Relaxed crystal structures

Ni2CrGeO6 (P1), relaxed in r2SCAN+U:
{"group": "P1", "cell": {"a": 4.901, "b": 4.942, "c": 5.327, "alpha": 91.15, "beta": 116.34, "gamma": 119.1}, "sites": [["Ni", "1a", 0, 0, 0], ["Ni", "1a", 0.4116, 0.7014, 0.1208], ["Cr", "1a", 0.0086, 0.5132, 0.5172], ["Ge", "1a", 0.407, 0.1987, 0.6083], ["O", "1a", 0.1949, 0.3937, 0.3297], ["O", "1a", 0.2141, 0.2961, 0.796], ["O", "1a", 0.4925, 0.913, 0.7943], ["O", "1a", 0.5179, 0.1181, 0.3249], ["O", "1a", 0.8791, 0.5701, 0.7983], ["O", "1a", 0.916, 0.7885, 0.3342]]}

Ni4AlGeO8 (R3m), relaxed in r2SCAN+U:
{"group": "R3m", "cell": {"a": 5.729, "c": 14.435}, "sites": [["Ni", "3a", 0, 0, 0.127], ["Ge", "3a", 0, 0, 0.8688], ["Al", "3a", 0, 0, 0.4945], ["Ni", "9b", 0.4976, 0.5024, -0.0009], ["O", "3a", 0, 0, 0.2538], ["O", "3a", 0, 0, 0.7467], ["O", "9b", 0.8456, 0.1544, 0.4184], ["O", "9b", 0.1613, 0.8387, 0.5755]]}

Ni4CoGeO8 (F-43m), relaxed in HSE06:
{"group": "F-43m", "cell": {"a": 8.209}, "sites": [["Ge", "4a", 0, 0, 0], ["Co", "4c", 0.25, 0.25, 0.25], ["Ni", "16e", 0.624, 0.624, 0.624], ["O", "16e", 0.3767, 0.3767, 0.3767], ["O", "16e", 0.8749, 0.8749, 0.8749]]}
